Relaxed structures from a DFT study of the etch step (*NH)(*O)SiF2 + HF(g) → (*O)SiF3···*NH2 (HF adding across the Si-N back bond; once the site has reacted with 1 HF) on amorphous Si2N2O with 1.7 NH2, 3.4 OH and 3.4 NH per nm²

They can include metastable forms, forms that only their symmetry keeps from distorting, and reference structures, such as a clean host or a free molecule. Many lattices were held, and may come from another functional. Learned potentials proposed many of the starting structures, and made any amorphous part.

A slab (3 F, 25 H, 38 N, 17 O and 35 Si atoms), relaxed in r2SCAN+rVV10 with the first 43 atoms held:
118
Lattice="10.922 0 0 0.0679 10.7905 0 0 0 25" pbc="T T F"
H 0.708 9.594 6
H 10.115 7.177 6.79
N 0.896 10.101 6.853
H 7.609 5.787 6.981
H 4.85 7.588 7.139
H 3.106 3.447 7.18
H 0.412 4.178 7.151
H 6.426 8.573 7.28
H 3.903 5.499 7.486
H 7.761 3.693 7.649
O 9.733 1.228 7.785
H 4.053 0.94 7.923
N 7.094 8.241 7.956
Si 10.594 10.637 7.956
N 2.712 3.195 8.079
Si 4.576 6.609 8.206
Si 7.427 6.565 8.23
Si 10.137 7.73 8.165
N 9.49 9.339 8.226
N 7.232 0.273 8.261
Si 1.631 9.395 8.302
H 3.095 9.39 8.338
N 7.762 3.069 8.437
Si 1.142 3.917 8.402
H 6.286 0.528 8.525
Si 8.35 1.501 8.583
N 0.922 7.84 8.628
Si 3.59 1.934 8.909
Si 7.85 9.495 8.861
N 6.018 6.035 9.082
N 8.939 6.819 9.06
N 0.775 10.541 9.269
N 3.588 7.161 9.469
O 0.424 2.97 9.571
N 1.164 5.246 9.554
Si 1.85 6.815 9.665
O 4.874 2.335 9.835
O 2.588 1.441 10.069
Si 8.107 3.356 10.133
N 8.503 1.684 10.305
N 9.365 4.446 10.44
Si 9.002 6.091 10.548
Si 0.161 4.258 10.594
Si 1.458 0.438 10.61
N 7.64 9.666 10.606
Si 6.164 5.467 10.73
N 6.688 3.829 10.954
Si 3.83 7.173 11.189
Si 7.753 0.546 11.257
Si 5.56 2.574 11.289
O 10.34 6.612 11.286
N 2.098 7.258 11.347
O 2.449 10.041 11.293
N 7.522 6.311 11.387
O 4.799 5.895 11.5
N 0.415 1.048 11.871
N 6.256 1.12 11.986
Si 1.813 8.777 12.087
N 0.143 9.117 12.101
O 4.557 3.395 12.243
O 4.378 8.362 12.155
N 0.443 4.019 12.326
Si 7.952 9.215 12.308
Si 10.414 7.649 12.547
N 8.791 10.731 12.526
Si 10.456 10.627 12.678
Si 0.854 2.405 12.85
Si 8.006 6.418 13.031
N 8.819 7.923 12.955
N 2.467 2.183 13.288
N 6.632 9.336 13.402
Si 5.919 0.175 13.467
Si 3.677 3.344 13.57
Si 10.742 5.079 13.668
N 8.988 5.155 13.725
N 0.338 6.74 13.701
N 2.311 8.639 13.742
Si 3.986 8.938 13.688
N 4.317 10.638 13.794
O 3.125 4.774 14.076
O 0.03 2.199 14.274
N 6.903 6.466 14.312
O 10.698 10.54 14.31
Si 3.26 1.114 14.413
O 6.614 0.969 14.738
Si 6.479 8.11 14.701
N 4.405 2.393 14.799
O 6.796 3.701 14.768
Si 1.314 7.671 14.782
Si 7.716 5.032 14.976
N 4.792 8.145 14.959
Si 0.354 0.916 15.244
N 0.604 4.619 15.181
H 4.448 7.232 15.241
Si 6.028 2.381 15.346
H 0.521 3.631 15.384
H 10.747 9.179 15.404
N 2.028 0.671 15.512
Si 2.73 5.085 15.643
O 0.414 8.536 15.827
N 2.153 6.682 15.924
H 0.121 5.082 15.958
O 7.407 8.544 15.974
H 7.491 9.493 16.11
F 4.258 5.357 16.2
H 2.233 0.011 16.254
H 2.814 7.23 16.47
N 8.249 5.083 16.561
O 10.544 1.041 16.677
H 9.59 1.163 16.693
F 2.448 3.899 16.675
N 6.321 2.339 17.029
H 8.8 5.83 16.958
H 0.853 6.514 17.112
H 8.068 4.328 17.204
H 6.101 1.48 17.516
H 5.937 3.115 17.556
F 0.12 6.155 17.618

A slab (3 F, 25 H, 38 N, 17 O and 35 Si atoms), relaxed in r2SCAN+rVV10 with the first 43 atoms held:
118
Lattice="10.922 0 0 0.0679 10.7905 0 0 0 25" pbc="T T F"
H 0.708 9.594 6
H 10.115 7.177 6.79
N 0.896 10.101 6.853
H 7.609 5.787 6.981
H 4.85 7.588 7.139
H 3.106 3.447 7.18
H 0.412 4.178 7.151
H 6.426 8.573 7.28
H 3.903 5.499 7.486
H 7.761 3.693 7.649
O 9.733 1.228 7.785
H 4.053 0.94 7.923
N 7.094 8.241 7.956
Si 10.594 10.637 7.956
N 2.712 3.195 8.079
Si 4.576 6.609 8.206
Si 7.427 6.565 8.23
Si 10.137 7.73 8.165
N 9.49 9.339 8.226
N 7.232 0.273 8.261
Si 1.631 9.395 8.302
H 3.095 9.39 8.338
N 7.762 3.069 8.437
Si 1.142 3.917 8.402
H 6.286 0.528 8.525
Si 8.35 1.501 8.583
N 0.922 7.84 8.628
Si 3.59 1.934 8.909
Si 7.85 9.495 8.861
N 6.018 6.035 9.082
N 8.939 6.819 9.06
N 0.775 10.541 9.269
N 3.588 7.161 9.469
O 0.424 2.97 9.571
N 1.164 5.246 9.554
Si 1.85 6.815 9.665
O 4.874 2.335 9.835
O 2.588 1.441 10.069
Si 8.107 3.356 10.133
N 8.503 1.684 10.305
N 9.365 4.446 10.44
Si 9.002 6.091 10.548
Si 0.161 4.258 10.594
Si 1.454 0.447 10.608
N 7.644 9.668 10.607
Si 6.165 5.468 10.731
N 6.684 3.832 10.955
Si 3.837 7.178 11.169
Si 7.75 0.553 11.264
Si 5.53 2.598 11.317
O 10.349 6.61 11.27
N 2.102 7.26 11.34
O 2.456 10.045 11.268
N 7.526 6.316 11.388
O 4.808 5.913 11.507
N 0.43 1.045 11.89
N 6.259 1.135 12.004
Si 1.813 8.787 12.05
O 4.404 8.399 12.077
N 0.146 9.12 12.097
O 4.553 3.449 12.285
N 0.457 4.005 12.333
Si 7.975 9.21 12.3
Si 10.433 7.642 12.531
N 8.8 10.731 12.524
Si 10.464 10.63 12.698
Si 0.9 2.396 12.872
Si 8.028 6.41 13.024
N 8.842 7.915 12.955
N 2.517 2.17 13.275
N 6.665 9.323 13.401
Si 5.961 0.174 13.486
Si 3.676 3.383 13.648
Si 4.016 8.929 13.615
N 9.007 5.146 13.71
Si 10.758 5.064 13.658
N 0.371 6.72 13.668
N 2.341 8.637 13.688
N 4.372 10.595 13.817
O 0.094 2.191 14.306
O 3.077 4.74 14.281
N 6.934 6.45 14.313
O 10.692 10.524 14.332
Si 3.306 1.092 14.39
H 4.584 6.967 14.622
N 4.49 2.332 14.743
Si 1.373 7.651 14.704
Si 6.475 8.088 14.674
O 6.69 0.926 14.765
O 6.865 3.661 14.764
N 4.768 7.956 14.808
Si 7.742 5.013 14.962
Si 0.421 0.887 15.251
Si 6.075 2.345 15.347
N 0.483 4.659 15.259
N 2.078 0.526 15.43
H 10.793 9.095 15.437
H 0.288 3.698 15.527
N 2.348 6.709 15.833
H 3.308 7.071 15.839
O 0.478 8.44 15.818
H 10.869 5.218 15.929
Si 2.468 4.78 15.953
O 7.265 8.583 16.013
H 7.503 9.517 16.008
H 2.338 10.533 16.043
F 2.314 3.156 16.106
F 3.994 4.912 16.574
N 8.285 5.119 16.553
O 10.636 1.001 16.699
H 9.684 1.136 16.728
H 1.983 6.924 16.763
N 6.327 2.346 17.038
H 8.45 6.015 16.988
H 8.018 4.407 17.219
F 1.707 5.011 17.426
H 6.154 1.474 17.522
H 5.819 3.079 17.524

A slab (3 F, 25 H, 38 N, 17 O and 35 Si atoms), relaxed in r2SCAN+rVV10 with the first 43 atoms held:
118
Lattice="10.922 0 0 0.0679 10.7905 0 0 0 25" pbc="T T F"
H 0.708 9.594 6
H 10.115 7.177 6.79
N 0.896 10.101 6.853
H 7.609 5.787 6.981
H 4.85 7.588 7.139
H 3.106 3.447 7.18
H 0.412 4.178 7.151
H 6.426 8.573 7.28
H 3.903 5.499 7.486
H 7.761 3.693 7.649
O 9.733 1.228 7.785
H 4.053 0.94 7.923
N 7.094 8.241 7.956
Si 10.594 10.637 7.956
N 2.712 3.195 8.079
Si 4.576 6.609 8.206
Si 7.427 6.565 8.23
Si 10.137 7.73 8.165
N 9.49 9.339 8.226
N 7.232 0.273 8.261
Si 1.631 9.395 8.302
H 3.095 9.39 8.338
N 7.762 3.069 8.437
Si 1.142 3.917 8.402
H 6.286 0.528 8.525
Si 8.35 1.501 8.583
N 0.922 7.84 8.628
Si 3.59 1.934 8.909
Si 7.85 9.495 8.861
N 6.018 6.035 9.082
N 8.939 6.819 9.06
N 0.775 10.541 9.269
N 3.588 7.161 9.469
O 0.424 2.97 9.571
N 1.164 5.246 9.554
Si 1.85 6.815 9.665
O 4.874 2.335 9.835
O 2.588 1.441 10.069
Si 8.107 3.356 10.133
N 8.503 1.684 10.305
N 9.365 4.446 10.44
Si 9.002 6.091 10.548
Si 0.161 4.258 10.594
Si 1.465 0.429 10.613
N 7.658 9.667 10.61
Si 6.159 5.462 10.718
N 6.69 3.831 10.951
Si 3.832 7.158 11.19
Si 7.776 0.544 11.262
Si 5.57 2.57 11.283
O 10.329 6.608 11.302
O 2.447 10.005 11.269
N 7.506 6.33 11.358
N 2.102 7.236 11.351
O 4.789 5.869 11.489
N 0.453 1.023 11.903
N 6.274 1.12 11.965
Si 1.795 8.753 12.072
N 0.132 9.086 12.107
O 4.411 8.328 12.171
O 4.576 3.367 12.262
N 0.392 4.006 12.341
Si 7.965 9.221 12.311
N 8.812 10.731 12.539
Si 10.407 7.62 12.584
Si 10.478 10.604 12.706
Si 0.843 2.411 12.88
Si 7.95 6.434 13.002
N 8.804 7.918 12.973
N 2.456 2.257 13.349
Si 5.909 0.197 13.435
N 6.623 9.35 13.389
Si 3.718 3.358 13.604
Si 3.974 9.001 13.641
Si 10.649 5.036 13.713
N 8.891 5.168 13.698
N 0.332 6.693 13.73
N 2.323 8.614 13.719
N 4.288 10.699 13.703
O 3.351 4.847 14.14
O 10.915 2.129 14.268
N 6.807 6.496 14.258
O 10.735 10.454 14.336
Si 3.257 1.144 14.44
O 6.612 0.969 14.703
Si 6.474 8.142 14.683
N 4.415 2.401 14.845
O 6.8 3.691 14.82
Si 1.396 7.586 14.77
Si 7.632 5.082 14.962
N 4.797 8.361 15.029
Si 0.356 0.87 15.25
N 0.316 4.529 15.232
Si 6.043 2.352 15.377
N 2.031 0.67 15.528
H 4.315 7.593 15.491
H 10.836 9.031 15.531
H 0.096 3.623 15.606
Si 3.22 5.217 15.71
N 2.399 6.678 15.838
H 0.189 5.241 15.941
O 0.541 8.395 15.907
O 7.412 8.482 15.98
H 4.701 9.529 16.107
H 2.297 0.073 16.305
F 4.694 5.431 16.288
H 7.333 9.381 16.318
N 8.049 5.315 16.572
H 9.562 1.025 16.665
O 10.525 0.991 16.677
F 2.674 4.091 16.673
F 4.64 10.286 16.743
H 2.249 7.006 16.788
H 8.369 6.212 16.906
N 6.362 2.242 17.046
H 8.235 4.554 17.205
H 5.96 1.431 17.504
H 6.151 3.068 17.594

A slab (3 F, 25 H, 38 N, 17 O and 35 Si atoms), relaxed in r2SCAN+rVV10 with the first 43 atoms held:
118
Lattice="10.922 0 0 0.0679 10.7905 0 0 0 25" pbc="T T F"
H 0.708 9.594 6
H 10.115 7.177 6.79
N 0.896 10.101 6.853
H 7.609 5.787 6.981
H 4.85 7.588 7.139
H 3.106 3.447 7.18
H 0.412 4.178 7.151
H 6.426 8.573 7.28
H 3.903 5.499 7.486
H 7.761 3.693 7.649
O 9.733 1.228 7.785
H 4.053 0.94 7.923
N 7.094 8.241 7.956
Si 10.594 10.637 7.956
N 2.712 3.195 8.079
Si 4.576 6.609 8.206
Si 7.427 6.565 8.23
Si 10.137 7.73 8.165
N 9.49 9.339 8.226
N 7.232 0.273 8.261
Si 1.631 9.395 8.302
H 3.095 9.39 8.338
N 7.762 3.069 8.437
Si 1.142 3.917 8.402
H 6.286 0.528 8.525
Si 8.35 1.501 8.583
N 0.922 7.84 8.628
Si 3.59 1.934 8.909
Si 7.85 9.495 8.861
N 6.018 6.035 9.082
N 8.939 6.819 9.06
N 0.775 10.541 9.269
N 3.588 7.161 9.469
O 0.424 2.97 9.571
N 1.164 5.246 9.554
Si 1.85 6.815 9.665
O 4.874 2.335 9.835
O 2.588 1.441 10.069
Si 8.107 3.356 10.133
N 8.503 1.684 10.305
N 9.365 4.446 10.44
Si 9.002 6.091 10.548
Si 0.161 4.258 10.594
Si 1.465 0.429 10.613
N 7.658 9.667 10.611
Si 6.159 5.461 10.718
N 6.69 3.831 10.951
Si 3.832 7.158 11.189
Si 7.777 0.544 11.262
Si 5.57 2.57 11.283
O 10.329 6.609 11.303
O 2.446 10.005 11.269
N 7.506 6.33 11.357
N 2.102 7.236 11.35
O 4.789 5.87 11.489
N 0.453 1.023 11.902
N 6.275 1.12 11.964
Si 1.794 8.753 12.071
N 0.131 9.086 12.107
O 4.412 8.33 12.17
O 4.577 3.367 12.261
N 0.392 4.006 12.342
Si 7.964 9.221 12.312
N 8.811 10.731 12.539
Si 10.406 7.621 12.585
Si 10.478 10.604 12.707
Si 0.842 2.412 12.88
Si 7.949 6.433 13.002
N 8.802 7.918 12.973
N 2.457 2.257 13.348
Si 5.911 0.198 13.436
N 6.623 9.351 13.391
Si 3.717 3.359 13.602
Si 3.973 9.003 13.639
Si 10.648 5.037 13.714
N 8.89 5.168 13.7
N 0.331 6.694 13.73
N 2.322 8.614 13.717
N 4.289 10.7 13.704
O 3.348 4.847 14.138
O 10.916 2.129 14.268
N 6.804 6.496 14.256
O 10.736 10.454 14.336
Si 3.258 1.145 14.439
O 6.616 0.973 14.702
Si 6.47 8.14 14.682
N 4.416 2.403 14.842
O 6.805 3.693 14.835
Si 1.397 7.585 14.77
Si 7.634 5.086 14.966
N 4.793 8.359 15.027
N 0.315 4.531 15.234
Si 0.358 0.87 15.25
Si 6.042 2.353 15.38
N 2.034 0.671 15.528
H 4.309 7.589 15.483
H 10.843 9.036 15.531
H 0.09 3.624 15.603
Si 3.216 5.213 15.709
N 2.399 6.676 15.838
H 0.161 5.238 15.942
O 0.546 8.399 15.907
O 7.401 8.473 15.986
H 4.703 9.52 16.107
H 2.299 0.074 16.305
F 4.692 5.425 16.286
H 7.313 9.365 16.34
N 8.074 5.331 16.567
H 9.567 1.017 16.671
O 10.53 0.989 16.679
F 2.673 4.086 16.671
F 4.653 10.275 16.749
H 2.245 7.002 16.788
H 8.311 6.245 16.92
N 6.346 2.229 17.052
H 8.167 4.588 17.239
H 5.95 1.405 17.49
H 6.107 3.042 17.608

A slab (3 F, 25 H, 38 N, 17 O and 35 Si atoms), relaxed in r2SCAN+rVV10 with the first 43 atoms held:
118
Lattice="10.922 0 0 0.0679 10.7905 0 0 0 25" pbc="T T F"
H 0.708 9.594 6
H 10.115 7.177 6.79
N 0.896 10.101 6.853
H 7.609 5.787 6.981
H 4.85 7.588 7.139
H 3.106 3.447 7.18
H 0.412 4.178 7.151
H 6.426 8.573 7.28
H 3.903 5.499 7.486
H 7.761 3.693 7.649
O 9.733 1.228 7.785
H 4.053 0.94 7.923
N 7.094 8.241 7.956
Si 10.594 10.637 7.956
N 2.712 3.195 8.079
Si 4.576 6.609 8.206
Si 7.427 6.565 8.23
Si 10.137 7.73 8.165
N 9.49 9.339 8.226
N 7.232 0.273 8.261
Si 1.631 9.395 8.302
H 3.095 9.39 8.338
N 7.762 3.069 8.437
Si 1.142 3.917 8.402
H 6.286 0.528 8.525
Si 8.35 1.501 8.583
N 0.922 7.84 8.628
Si 3.59 1.934 8.909
Si 7.85 9.495 8.861
N 6.018 6.035 9.082
N 8.939 6.819 9.06
N 0.775 10.541 9.269
N 3.588 7.161 9.469
O 0.424 2.97 9.571
N 1.164 5.246 9.554
Si 1.85 6.815 9.665
O 4.874 2.335 9.835
O 2.588 1.441 10.069
Si 8.107 3.356 10.133
N 8.503 1.684 10.305
N 9.365 4.446 10.44
Si 9.002 6.091 10.548
Si 0.161 4.258 10.594
Si 1.465 0.429 10.611
N 7.659 9.669 10.61
Si 6.162 5.465 10.721
N 6.69 3.831 10.952
Si 3.836 7.163 11.187
Si 7.775 0.544 11.264
Si 5.57 2.571 11.285
O 10.337 6.611 11.29
O 2.45 10.013 11.271
N 7.509 6.332 11.362
N 2.104 7.238 11.351
O 4.791 5.875 11.492
N 0.452 1.02 11.904
N 6.277 1.123 11.977
Si 1.81 8.758 12.072
N 0.145 9.088 12.119
O 4.402 8.348 12.151
O 4.573 3.368 12.262
N 0.401 4.007 12.336
Si 7.961 9.214 12.311
N 8.81 10.727 12.541
Si 10.414 7.617 12.574
Si 10.475 10.602 12.704
Si 0.842 2.414 12.868
Si 7.963 6.432 13.008
N 8.815 7.918 12.966
N 2.453 2.265 13.342
Si 5.909 0.179 13.44
N 6.621 9.338 13.387
Si 3.716 3.367 13.604
Si 10.657 5.029 13.714
N 8.91 5.157 13.679
N 0.339 6.686 13.721
N 2.335 8.612 13.72
Si 4.001 8.977 13.658
N 4.288 10.689 13.706
O 3.349 4.853 14.148
O 10.914 2.136 14.259
N 6.843 6.481 14.278
O 10.718 10.463 14.347
Si 3.255 1.139 14.405
O 6.596 0.946 14.73
O 6.776 3.687 14.732
Si 1.422 7.565 14.737
Si 6.47 8.124 14.702
N 4.407 2.393 14.839
Si 7.652 5.049 14.944
N 4.81 8.299 14.988
Si 0.356 0.889 15.243
N 0.319 4.53 15.237
Si 6.044 2.365 15.343
H 10.906 9.127 15.375
N 2.034 0.649 15.498
H 0.098 3.62 15.599
H 4.304 7.665 15.591
Si 3.214 5.222 15.718
O 0.519 8.441 15.831
N 2.366 6.672 15.857
H 0.153 5.225 15.958
O 7.453 8.511 15.953
H 7.482 9.454 16.148
H 2.318 10.73 16.191
F 4.686 5.437 16.297
N 8.079 5.157 16.562
O 10.55 1.011 16.682
H 9.591 1.09 16.687
F 2.676 4.091 16.679
H 2.111 6.909 16.812
H 10.72 7.537 16.827
H 8.678 5.903 16.898
N 6.402 2.335 17.013
H 8.188 4.314 17.107
F 10.434 6.815 17.411
H 6.102 1.529 17.545
H 6.163 3.176 17.526
